Relaxed structures from a DFT study of an O vacancy near the interface of SiO2 on the polar faces of 4H-SiC

They can include metastable forms and reference structures, such as a clean host or a free molecule. Learned potentials proposed many of the starting structures, and made any amorphous part.

A periodic cell (C91H8O62Si120, charge +1, net moment 1 μB), relaxed in r2SCAN:
281
Lattice="11.0972 0 0 -0.4268 11.089 0 -0.8096 0.6209 25.9901" pbc="T T T"
C 4.061 4.639 0.507
C 4.927 1.642 0.643
C 3.173 7.63 0.626
C 7.959 1.044 0.728
C 0.971 5.306 0.722
C 6.155 6.867 0.698
C 8.264 9.041 0.673
C 2.316 10.562 0.747
C 10.848 0.117 0.755
C 1.884 2.387 0.753
C 10.01 3.058 0.78
C 7.031 3.894 0.772
C 9.18 6.072 0.81
C 0.178 8.293 0.793
C 5.304 9.822 0.77
Si 3.622 2.903 1.23
Si 2.753 5.858 1.165
Si 6.593 2.179 1.338
Si 5.737 5.134 1.291
Si 7.85 7.331 1.336
Si 4.877 8.091 1.326
Si 1.892 8.822 1.333
Si 7.03 10.327 1.264
Si 1.458 0.664 1.369
Si 0.603 3.584 1.376
Si 8.735 4.323 1.385
Si -0.228 6.59 1.427
Si 9.975 9.505 1.359
Si 4.031 11.047 1.35
Si 9.631 1.37 1.487
C 2.747 5.846 3.123
C 6.591 2.153 3.228
C 3.615 2.901 3.16
C 5.725 5.114 3.192
C 7.872 7.325 3.225
C 4.875 8.076 3.212
C 1.9 8.808 3.225
C 9.993 9.524 3.248
C 7.03 10.314 3.186
C 4.03 11.038 3.233
C 1.464 0.671 3.253
C 9.598 1.391 3.324
C 0.615 3.612 3.258
C 8.732 4.359 3.26
C -0.225 6.575 3.283
Si 3.18 1.18 3.848
Si 5.306 3.389 3.835
Si 2.336 4.128 3.815
Si 7.435 5.598 3.846
Si 4.444 6.344 3.816
Si 1.492 7.075 3.844
Si 6.588 8.574 3.828
Si 6.166 0.431 3.851
Si 0.206 1.898 3.912
Si 8.294 2.635 3.882
Si 10.441 4.847 3.885
Si 9.577 7.808 3.878
Si 3.601 9.309 3.856
Si 0.613 10.029 3.869
Si 8.722 10.754 3.889
C 6.163 0.418 5.75
C 5.307 3.381 5.74
C 2.337 4.127 5.732
C 7.437 5.597 5.742
C 4.447 6.344 5.725
C 1.487 7.076 5.745
C 6.584 8.566 5.733
C 3.177 1.174 5.756
C 0.195 1.899 5.792
C 8.291 2.632 5.768
C 10.438 4.852 5.769
C 9.579 7.81 5.767
C 3.6 9.305 5.757
C 0.615 10.032 5.77
C 8.718 10.757 5.775
Si 1.475 0.67 6.398
Si 9.573 1.397 6.38
Si 6.579 2.139 6.37
Si 3.606 2.894 6.38
Si 0.633 3.63 6.377
Si 8.722 4.362 6.366
Si 5.723 5.112 6.353
Si 2.756 5.846 6.376
Si -0.222 6.582 6.367
Si 7.859 7.329 6.355
Si 4.877 8.068 6.363
Si 1.899 8.8 6.384
Si 10.005 9.534 6.392
Si 7.008 10.279 6.387
Si 4.029 11.027 6.383
C 5.719 5.112 8.242
C 7.855 7.333 8.238
C 1.47 0.672 8.296
C 9.57 1.393 8.261
C 6.574 2.128 8.26
C 3.605 2.887 8.286
C 0.636 3.63 8.263
C 8.724 4.358 8.251
C 2.751 5.843 8.281
C -0.219 6.587 8.252
C 4.876 8.065 8.265
C 1.896 8.8 8.285
C 10.004 9.54 8.284
C 7.006 10.28 8.287
C 4.025 11.023 8.287
Si 6.985 3.86 8.834
Si 9.156 6.114 8.823
Si 7.866 0.919 8.909
Si 4.874 1.654 8.933
Si 1.902 2.404 8.925
Si 10.032 3.107 8.851
Si 4.025 4.61 8.915
Si 1.045 5.348 8.91
Si 6.155 6.831 8.881
Si 3.177 7.567 8.914
Si 0.186 8.307 8.906
Si 8.291 9.046 8.894
Si 5.298 9.784 8.913
Si 2.323 10.525 8.916
Si -0.672 11.269 8.909
C 10.042 3.094 10.724
C 6.976 3.849 10.69
C 9.155 6.116 10.678
C 7.868 0.919 10.833
C 1.898 2.411 10.84
C 4.027 4.611 10.829
C 1.041 5.344 10.828
C 6.155 6.828 10.785
C 3.176 7.569 10.828
C 0.175 8.305 10.815
C 8.289 9.042 10.797
C 5.296 9.781 10.826
C 2.316 10.527 10.814
C -0.678 11.278 10.816
C 4.87 1.652 10.87
Si 8.722 4.354 11.107
Si 1.465 0.68 11.422
Si 6.594 2.168 11.445
Si 5.76 5.09 11.391
Si -0.267 6.561 11.4
Si 7.873 7.292 11.375
Si 1.884 8.803 11.429
Si 9.992 9.556 11.41
Si 7.01 10.267 11.417
Si 9.574 1.426 11.453
Si 3.591 2.904 11.503
Si 0.596 3.623 11.466
Si 2.753 5.843 11.462
Si 4.886 8.054 11.455
Si 4.012 11.001 11.474
C 8.73 4.336 12.834
C 1.467 0.68 13.288
C 5.804 5.075 13.277
C -0.294 6.537 13.308
C 7.895 7.26 13.276
C 1.86 8.801 13.311
C 9.98 9.582 13.328
C 7.004 10.249 13.317
C 6.607 2.173 13.384
C 0.552 3.628 13.432
C 2.77 5.857 13.376
C 4.9 8.042 13.403
C 4.013 10.98 13.412
C 9.564 1.453 13.49
C 3.573 2.921 13.475
Si 7.62 5.432 13.803
Si 9.583 7.811 13.828
Si 6.162 0.418 13.916
Si 8.335 2.892 13.899
Si 10.182 4.795 13.867
Si 4.541 6.285 13.938
Si 1.411 7.073 13.917
Si 6.639 8.481 13.938
Si 0.611 10.054 13.914
Si 8.666 10.792 13.913
Si 3.162 1.151 13.974
Si 0.226 1.88 14.027
Si 5.336 3.408 13.976
Si 3.548 9.213 14.036
Si 2.239 4.196 14.065
C 8.698 4.419 15.163
H 1.248 7.143 15.366
O 9.556 7.982 15.466
O 2.987 1.01 15.611
O 5.514 3.612 15.609
O 4.798 6.149 15.567
O 6.961 8.432 15.594
O 0.636 10.224 15.563
O 5.808 11.442 15.555
O 0.456 1.672 15.688
O 2.003 4.478 15.687
O 3.334 8.946 15.651
O 8.351 10.544 15.769
Si 1.557 0.545 16.241
H 8.67 4.459 16.249
Si 8.425 8.849 16.187
Si 5.201 4.902 16.54
Si 6.935 11.26 16.658
Si 2.412 5.135 17.123
O 2.489 6.75 17.106
Si 3.127 8.244 17.113
O 7.817 1.595 17.206
H -0.409 1.904 17.313
O 3.895 4.571 17.44
O 6.298 5.259 17.668
O 4.625 8.198 17.726
O 8.83 8.854 17.715
O 6.47 10.196 17.753
O 1.274 11.502 17.833
O 10.259 1.584 18.119
O 2.137 9.095 18.064
Si 8.785 2.132 18.423
O 1.518 4.586 18.353
O 8.751 3.751 18.497
Si 5.731 8.977 18.585
O 9.075 6.424 18.697
Si 4.551 2.396 18.917
Si 1.532 10.32 18.941
O 6.866 7.921 19.036
Si 8.485 7.9 18.982
Si 5.924 5.095 19.287
O 3.006 2.615 19.391
Si 8.764 5.039 19.493
O 5.124 1.038 19.595
O 5.468 3.57 19.555
Si 1.908 3.74 19.704
H 4.915 6.053 19.726
O 0.125 10.016 19.669
O 8.234 1.444 19.767
O 5.028 9.568 19.889
O 7.297 5.253 20.131
O 2.606 10.667 20.11
O 0.572 3.014 20.247
O 9.116 8.568 20.286
Si 4.193 10.843 20.42
O 9.838 4.845 20.665
Si -0.955 9.697 20.833
O 2.453 4.722 20.897
Si 8.725 1.183 21.289
Si -0.462 3.61 21.347
O 9.272 10.977 21.3
O 9.588 2.469 21.75
O 1.051 6.735 21.765
O 4.579 10.977 21.976
O -0.206 9.057 22.109
O 7.405 1.038 22.218
Si 1.672 5.3 22.201
O 0.448 4.252 22.539
Si 0.197 7.658 22.785
Si 5.651 11.615 23.015
O 9.963 6.814 23.205
O 2.55 5.576 23.526
O 5.244 1.591 23.867
O 8.841 4.464 24.088
O 1.137 7.925 24.076
O 4.072 3.707 24.208
O 6.129 10.605 24.168
O 9.791 2.05 24.319
O 5.096 5.983 24.321
O 3.944 8.18 24.263
O 6.687 8.234 24.281
O 2.402 10.118 24.323
O 8.687 10.41 24.315
O -0.002 11.229 24.328
O 2.624 1.579 24.356
Si 9.592 5.883 24.47
Si 3.685 5.188 24.617
Si 4.067 2.216 24.752
Si 5.327 7.511 24.821
Si 2.452 8.565 24.769
Si 7.295 9.687 24.798
Si 1.501 11.316 24.893
Si 9.635 11.637 24.882
Si 8.808 3.13 25.041
O 7.466 2.128 25.317
O -0.091 5.667 25.282
O 8.547 6.761 25.353
H 0.994 3.02 25.648
H 6.256 4.506 25.668
H -0.648 8.864 25.688
H 4.467 10.455 25.666

A periodic cell (C91H8O62Si120, charge +1, net moment 1 μB), relaxed in r2SCAN:
281
Lattice="11.0972 0 0 -0.4268 11.089 0 -0.8096 0.6209 25.9901" pbc="T T T"
C 4.074 4.616 0.496
C 3.182 7.615 0.596
C 7.972 1.036 0.723
C 4.941 1.622 0.657
C 0.994 5.293 0.725
C 6.17 6.851 0.69
C 8.285 9.022 0.686
C 2.329 10.555 0.746
C 10.86 0.107 0.753
C 1.896 2.374 0.755
C 10.026 3.05 0.775
C 7.046 3.884 0.768
C 9.203 6.063 0.798
C 0.195 8.283 0.786
C 5.314 9.811 0.77
Si 3.633 2.884 1.241
Si 2.769 5.847 1.165
Si 6.61 2.17 1.347
Si 5.753 5.122 1.294
Si 7.867 7.315 1.341
Si 4.889 8.079 1.32
Si 1.907 8.811 1.327
Si 7.044 10.316 1.263
Si 1.468 0.655 1.375
Si 0.618 3.574 1.382
Si 8.751 4.316 1.381
Si -0.21 6.58 1.428
Si 9.993 9.494 1.368
Si 4.043 11.032 1.365
Si 9.643 1.361 1.488
C 2.762 5.843 3.116
C 6.603 2.151 3.23
C 3.627 2.897 3.161
C 5.736 5.11 3.189
C 7.885 7.318 3.222
C 4.885 8.071 3.204
C 1.914 8.803 3.217
C 10.007 9.52 3.248
C 7.042 10.312 3.181
C 4.042 11.033 3.238
C 1.476 0.667 3.253
C 9.609 1.389 3.321
C 0.626 3.609 3.257
C 8.744 4.358 3.253
C -0.212 6.572 3.28
Si 5.317 3.386 3.841
Si 2.348 4.127 3.819
Si 7.446 5.595 3.849
Si 4.457 6.342 3.819
Si 1.505 7.073 3.845
Si 6.599 8.571 3.828
Si 6.179 0.429 3.857
Si 3.191 1.177 3.855
Si 0.217 1.896 3.916
Si 8.306 2.635 3.886
Si 10.452 4.846 3.888
Si 9.589 7.805 3.882
Si 3.613 9.305 3.86
Si 0.626 10.025 3.873
Si 8.733 10.752 3.892
C 6.173 0.424 5.75
C 5.316 3.388 5.74
C 2.346 4.133 5.73
C 7.445 5.602 5.741
C 4.457 6.35 5.723
C 1.497 7.08 5.742
C 6.593 8.571 5.729
C 3.187 1.179 5.757
C 0.204 1.904 5.79
C 8.301 2.639 5.766
C 10.446 4.857 5.766
C 9.587 7.814 5.765
C 3.611 9.309 5.755
C 0.625 10.035 5.768
C 8.727 10.761 5.773
Si 1.483 0.675 6.401
Si 9.581 1.403 6.385
Si 6.589 2.146 6.377
Si 3.615 2.901 6.385
Si 0.642 3.637 6.38
Si 8.73 4.37 6.372
Si 5.732 5.119 6.36
Si 2.765 5.852 6.381
Si -0.214 6.587 6.37
Si 7.867 7.335 6.362
Si 4.888 8.074 6.37
Si 1.91 8.805 6.388
Si 10.013 9.539 6.397
Si 7.018 10.285 6.393
Si 4.04 11.033 6.388
C 5.724 5.128 8.245
C -0.214 6.598 8.248
C 7.86 7.346 8.24
C 1.477 0.684 8.292
C 9.575 1.406 8.259
C 6.58 2.144 8.261
C 3.611 2.902 8.285
C 0.641 3.643 8.26
C 8.729 4.374 8.25
C 2.758 5.857 8.281
C 4.886 8.078 8.268
C 1.905 8.812 8.28
C 10.01 9.55 8.283
C 7.013 10.293 8.287
C 4.034 11.035 8.287
Si 6.99 3.877 8.841
Si 9.161 6.131 8.832
Si 7.871 0.934 8.916
Si 4.879 1.669 8.939
Si 1.907 2.417 8.925
Si 10.034 3.123 8.853
Si 4.032 4.625 8.921
Si 1.05 5.364 8.913
Si 6.162 6.846 8.895
Si 3.187 7.583 8.919
Si 0.196 8.317 8.907
Si 8.295 9.061 8.906
Si 5.306 9.799 8.924
Si 2.329 10.539 8.917
Si -0.667 11.281 8.911
C 10.039 3.117 10.717
C 6.977 3.877 10.694
C 9.158 6.142 10.684
C 7.867 0.944 10.828
C 1.9 2.432 10.834
C 4.032 4.633 10.835
C 1.045 5.367 10.827
C 6.159 6.85 10.799
C 3.186 7.591 10.828
C 0.188 8.319 10.803
C 8.291 9.065 10.803
C 5.302 9.804 10.834
C 2.321 10.547 10.808
C -0.675 11.295 10.807
C 4.871 1.675 10.871
Si 8.724 4.379 11.115
Si 1.466 0.698 11.414
Si 6.596 2.195 11.448
Si 5.763 5.115 11.41
Si -0.265 6.586 11.412
Si 7.877 7.321 11.401
Si 1.892 8.824 11.428
Si 10.005 9.564 11.41
Si 7.015 10.299 11.443
Si 9.574 1.445 11.455
Si 3.591 2.926 11.506
Si 0.593 3.646 11.453
Si 2.757 5.87 11.461
Si 4.892 8.08 11.475
Si 4.013 11.024 11.481
C 8.726 4.37 12.842
C 1.467 0.706 13.276
C 5.801 5.107 13.308
C -0.295 6.564 13.324
C 7.891 7.296 13.301
C 1.874 8.83 13.31
C 10.004 9.583 13.287
C 7.012 10.301 13.334
C 9.565 1.473 13.439
C 6.605 2.219 13.377
C 0.546 3.654 13.404
C 2.771 5.892 13.371
C 4.902 8.077 13.43
C 4.01 11.017 13.409
C 3.563 2.954 13.484
Si 7.625 5.466 13.822
Si 6.168 0.469 13.932
Si 8.342 2.905 13.889
Si 10.183 4.821 13.865
Si 1.412 7.109 13.91
Si 9.581 7.844 13.881
Si 0.605 10.074 13.894
Si 3.15 1.18 13.979
Si 0.205 1.905 13.976
Si 5.328 3.437 13.991
Si 2.215 4.235 14.036
Si 4.537 6.322 13.958
Si 6.646 8.549 13.971
Si 3.553 9.259 14.042
Si 8.715 10.797 13.956
C 8.709 4.427 15.169
H 1.262 7.203 15.359
O 6.104 0.55 15.544
O 9.506 7.979 15.517
O 0.653 10.251 15.544
O 2.937 1.073 15.624
O 0.391 1.706 15.642
O 5.442 3.623 15.65
O 1.892 4.592 15.647
O 4.742 6.159 15.606
O 6.949 8.569 15.608
O 8.702 10.536 15.598
O 3.347 9.036 15.68
Si 1.487 0.598 16.21
Si 8.432 9.024 16.168
H 8.694 4.468 16.258
Si 5.066 4.892 16.58
H 10.259 1.911 16.952
Si 6.277 0.808 17.111
Si 2.31 5.277 17.05
O 2.494 6.872 17.129
Si 3.058 8.398 17.147
O 7.407 1.953 17.348
O 3.713 4.578 17.43
O 8.658 8.935 17.748
O 6.335 10.441 17.686
O 1.543 0.493 17.818
O 6.073 5.245 17.806
O 10.02 1.954 17.889
O 4.46 8.47 17.949
O 1.972 9.185 18.056
O 1.277 4.852 18.268
Si 8.554 2.285 18.44
Si 5.561 9.407 18.656
O 8.469 3.862 18.832
O 8.669 6.557 18.881
Si 1.359 10.403 18.916
O 2.543 2.663 19.103
Si 8.228 8.111 19.058
O 6.633 8.361 19.282
Si 1.408 3.766 19.425
Si 5.58 5.331 19.375
H 4.626 6.403 19.637
O -0.055 10.092 19.617
O 8.246 1.352 19.738
Si 8.389 5.203 19.724
O 4.861 10.418 19.709
O 4.904 3.917 19.847
O 0.055 3.29 20.075
Si 3.68 3.012 20.201
O 2.35 10.761 20.175
O 6.893 5.408 20.311
O 8.97 8.673 20.363
Si 3.833 11.115 20.723
O 4.215 1.681 20.874
O 2.413 4.228 20.882
Si 10.087 9.713 20.86
O 9.43 5.031 20.959
Si 8.634 1.121 21.287
Si 10.275 3.728 21.396
O 9.308 11.02 21.44
O 1.111 6.501 21.673
O 9.331 2.507 21.781
O -0.111 8.93 21.968
O 7.264 0.863 22.126
Si 1.634 5.065 22.214
O 4.441 10.696 22.161
O 0.335 4.124 22.488
Si 0.297 7.545 22.677
Si 5.584 11.46 23.053
O 10.061 6.761 23.182
O 2.558 5.312 23.481
O 5.228 1.492 23.873
O 1.3 7.818 23.915
O 8.888 4.456 24.08
O 4.226 3.664 24.239
O 6.153 10.555 24.236
O 9.789 2.033 24.31
O 5.06 5.996 24.279
O 4.002 8.233 24.253
O 6.732 8.19 24.283
O 2.365 10.105 24.305
O 8.712 10.38 24.32
O 0.007 11.237 24.317
O 2.637 1.586 24.358
Si 9.643 5.875 24.469
Si 3.721 5.119 24.63
Si 2.49 8.555 24.736
Si 4.101 2.172 24.78
Si 5.349 7.505 24.818
Si 7.338 9.638 24.824
Si 1.504 11.318 24.899
Si 9.643 11.624 24.884
Si 8.82 3.12 25.043
O 7.466 2.134 25.309
O -0.041 5.664 25.277
O 8.601 6.762 25.338
H 1.005 3.008 25.65
H 6.27 4.489 25.664
H -0.64 8.856 25.68
H 4.47 10.447 25.668

A periodic cell (C91H8O62Si120), relaxed in r2SCAN:
281
Lattice="11.0972 0 0 -0.4268 11.089 0 -0.8096 0.6209 25.9901" pbc="T T T"
C 4.06 4.635 0.493
C 4.928 1.632 0.626
C 3.169 7.627 0.616
C 10.845 0.113 0.745
C 7.955 1.043 0.719
C 1.881 2.383 0.742
C 0.967 5.302 0.71
C 6.154 6.865 0.687
C 8.271 9.029 0.685
C 2.312 10.56 0.74
C 10.007 3.052 0.767
C 7.028 3.89 0.764
C 9.178 6.067 0.801
C 0.178 8.29 0.787
C 5.299 9.816 0.767
Si 2.751 5.854 1.15
Si 3.623 2.897 1.213
Si 7.028 10.322 1.249
Si 6.589 2.175 1.328
Si 5.734 5.131 1.278
Si 7.849 7.323 1.334
Si 4.874 8.086 1.317
Si 1.891 8.819 1.324
Si 4.028 11.044 1.341
Si 1.454 0.662 1.359
Si 0.6 3.58 1.363
Si 8.732 4.317 1.373
Si -0.23 6.586 1.417
Si 9.977 9.501 1.357
Si 9.628 1.366 1.475
C 3.614 2.898 3.146
C 2.744 5.844 3.11
C 1.462 0.669 3.243
C 6.588 2.151 3.219
C 0.612 3.61 3.246
C 8.73 4.356 3.248
C 5.723 5.112 3.181
C 7.87 7.32 3.22
C 4.872 8.073 3.203
C 1.898 8.806 3.216
C 9.994 9.522 3.242
C 7.028 10.313 3.175
C 4.028 11.036 3.224
C 9.595 1.389 3.313
C -0.227 6.573 3.273
Si 6.164 0.429 3.842
Si 3.178 1.179 3.838
Si 5.303 3.387 3.824
Si 2.334 4.126 3.803
Si 7.432 5.595 3.837
Si 4.442 6.342 3.806
Si 1.491 7.073 3.834
Si 6.585 8.572 3.819
Si 3.599 9.308 3.847
Si 0.204 1.896 3.902
Si 8.291 2.632 3.872
Si 10.439 4.845 3.874
Si 9.576 7.805 3.871
Si 0.613 10.028 3.862
Si 8.72 10.752 3.879
C 6.161 0.418 5.738
C 3.175 1.174 5.745
C 5.305 3.381 5.728
C 2.335 4.127 5.72
C 7.435 5.596 5.732
C 4.446 6.344 5.713
C 1.486 7.076 5.734
C 6.582 8.566 5.722
C 3.598 9.305 5.746
C 0.193 1.899 5.78
C 8.289 2.632 5.755
C 10.436 4.852 5.757
C 9.578 7.809 5.757
C 0.614 10.032 5.761
C 8.717 10.756 5.764
Si 5.721 5.112 6.344
Si 7.857 7.328 6.346
Si 1.474 0.671 6.39
Si 9.571 1.397 6.371
Si 6.577 2.139 6.361
Si 3.604 2.895 6.371
Si 0.632 3.63 6.368
Si 8.721 4.362 6.356
Si 2.755 5.846 6.367
Si -0.223 6.582 6.359
Si 4.875 8.068 6.354
Si 1.898 8.8 6.377
Si 10.004 9.534 6.383
Si 7.007 10.279 6.378
Si 4.028 11.028 6.374
C 9.569 1.394 8.248
C 6.572 2.13 8.247
C 8.724 4.359 8.236
C 5.717 5.114 8.229
C -0.219 6.588 8.24
C 7.854 7.334 8.224
C 1.47 0.674 8.285
C 3.603 2.89 8.273
C 0.635 3.632 8.25
C 2.75 5.845 8.269
C 4.875 8.067 8.253
C 1.895 8.802 8.273
C 10.003 9.541 8.272
C 7.005 10.282 8.274
C 4.024 11.025 8.275
Si 10.031 3.109 8.842
Si 6.984 3.863 8.822
Si 9.155 6.116 8.813
Si 7.865 0.921 8.9
Si 4.872 1.657 8.926
Si 1.901 2.406 8.918
Si 4.023 4.612 8.907
Si 1.045 5.35 8.902
Si 6.154 6.834 8.871
Si 3.176 7.569 8.907
Si 0.186 8.309 8.899
Si 8.29 9.048 8.885
Si 5.297 9.787 8.906
Si 2.322 10.527 8.909
Si -0.673 11.271 8.901
C 10.041 3.096 10.709
C 6.977 3.854 10.672
C 9.156 6.12 10.663
C 7.867 0.923 10.816
C 1.897 2.415 10.827
C 4.025 4.614 10.817
C 1.042 5.348 10.815
C 6.154 6.833 10.769
C 3.175 7.573 10.817
C 0.176 8.309 10.803
C 8.289 9.045 10.783
C 5.295 9.786 10.814
C 2.317 10.531 10.802
C -0.679 11.281 10.801
C 4.868 1.657 10.857
Si 8.722 4.357 11.095
Si 1.464 0.683 11.414
Si 9.572 1.428 11.449
Si 6.594 2.174 11.431
Si 5.759 5.095 11.379
Si -0.266 6.564 11.393
Si 7.873 7.295 11.364
Si 4.885 8.058 11.449
Si 1.884 8.809 11.426
Si 9.993 9.56 11.403
Si 7.01 10.271 11.408
Si 3.588 2.908 11.502
Si 0.594 3.627 11.459
Si 2.754 5.848 11.458
Si 4.011 11.007 11.472
C 8.731 4.342 12.819
C 1.465 0.685 13.268
C 5.805 5.08 13.253
C -0.292 6.541 13.295
C 7.895 7.264 13.258
C 1.86 8.811 13.305
C 9.982 9.584 13.312
C 7.005 10.254 13.299
C 6.609 2.183 13.354
C 0.55 3.633 13.412
C 2.772 5.865 13.367
C 4.901 8.048 13.388
C 4.015 10.991 13.407
C 9.562 1.455 13.466
C 3.569 2.927 13.469
Si 7.619 5.434 13.79
Si 9.583 7.815 13.815
Si 6.171 0.432 13.899
Si 8.336 2.896 13.885
Si 10.182 4.797 13.856
Si 4.549 6.289 13.934
Si 1.413 7.081 13.911
Si 6.639 8.487 13.924
Si 0.608 10.068 13.916
Si 8.67 10.791 13.912
Si 3.15 1.156 13.982
Si 0.223 1.884 14.02
Si 5.338 3.415 13.963
Si 3.551 9.223 14.03
Si 2.231 4.205 14.065
C 8.696 4.421 15.147
H 1.243 7.157 15.358
O 9.551 7.975 15.448
O 6.283 0.412 15.529
O 4.838 6.153 15.55
O 2.951 1.012 15.604
O 5.544 3.621 15.579
O 6.962 8.433 15.573
O 3.347 8.96 15.639
O 0.613 10.246 15.559
O 0.437 1.689 15.655
O 1.967 4.512 15.671
O 8.376 10.532 15.72
H 8.669 4.451 16.233
Si 8.425 8.851 16.173
Si 1.511 0.582 16.257
Si 5.216 4.891 16.537
Si 6.968 11.306 16.641
Si 2.414 5.156 17.113
O 2.514 6.775 17.075
Si 3.143 8.27 17.112
O 8.019 1.58 17.15
O 3.886 4.58 17.382
O 6.305 5.252 17.664
O 4.636 8.258 17.734
O 8.841 8.836 17.696
O 6.541 10.205 17.699
O 1.248 11.5 17.845
O 2.134 9.104 18.053
O 10.304 1.529 18.288
O 1.529 4.644 18.36
Si 8.82 2.115 18.469
O 8.793 3.733 18.514
Si 5.744 9.058 18.575
O 9.04 6.415 18.686
H -0.102 1.885 18.866
Si 4.656 2.207 18.908
Si 8.471 7.899 18.971
Si 1.562 10.328 18.95
O 6.859 7.989 19.059
O 3.003 2.596 19.281
Si 5.883 5.064 19.287
Si 8.736 5.032 19.493
O 5.359 3.603 19.564
Si 1.972 3.718 19.657
H 4.941 6.112 19.684
O 0.143 10.025 19.675
O 8.109 1.46 19.771
O 5.072 9.769 19.817
O 7.275 5.237 20.125
O 2.615 10.616 20.148
O 0.568 3.02 20.18
O 4.982 1.296 20.314
O 9.146 8.539 20.268
Si 4.174 10.877 20.586
O 9.818 4.846 20.67
Si -0.954 9.691 20.811
O 2.454 4.693 20.894
O 9.241 10.962 21.248
Si 8.666 1.155 21.262
Si -0.475 3.593 21.302
O 9.579 2.434 21.69
O 1.046 6.711 21.766
O -0.214 9.055 22.104
O 4.608 10.629 22.144
O 7.392 0.946 22.243
Si 1.665 5.264 22.179
O 0.438 4.212 22.508
Si 0.194 7.651 22.766
Si 5.631 11.517 23.035
O 9.956 6.813 23.198
O 2.53 5.532 23.524
O 5.195 1.54 23.806
O 8.828 4.463 24.081
O 1.133 7.92 24.064
O 4.12 3.702 24.214
O 9.758 2.036 24.303
O 5.088 5.991 24.306
O 3.936 8.184 24.26
O 6.679 8.248 24.267
O 2.39 10.122 24.321
O 8.708 10.375 24.319
O 6.156 10.659 24.298
O -0.006 11.24 24.317
O 2.605 1.596 24.358
Si 9.583 5.881 24.456
Si 3.687 5.177 24.597
Si 4.071 2.201 24.723
Si 5.322 7.517 24.806
Si 2.443 8.567 24.756
Si 7.311 9.676 24.819
Si 1.495 11.323 24.884
Si 9.627 11.629 24.869
Si 8.789 3.126 25.026
O 7.434 2.148 25.31
O -0.102 5.662 25.272
O 8.54 6.762 25.343
H 0.99 3.015 25.637
H 6.25 4.5 25.659
H -0.651 8.864 25.681
H 4.459 10.449 25.664
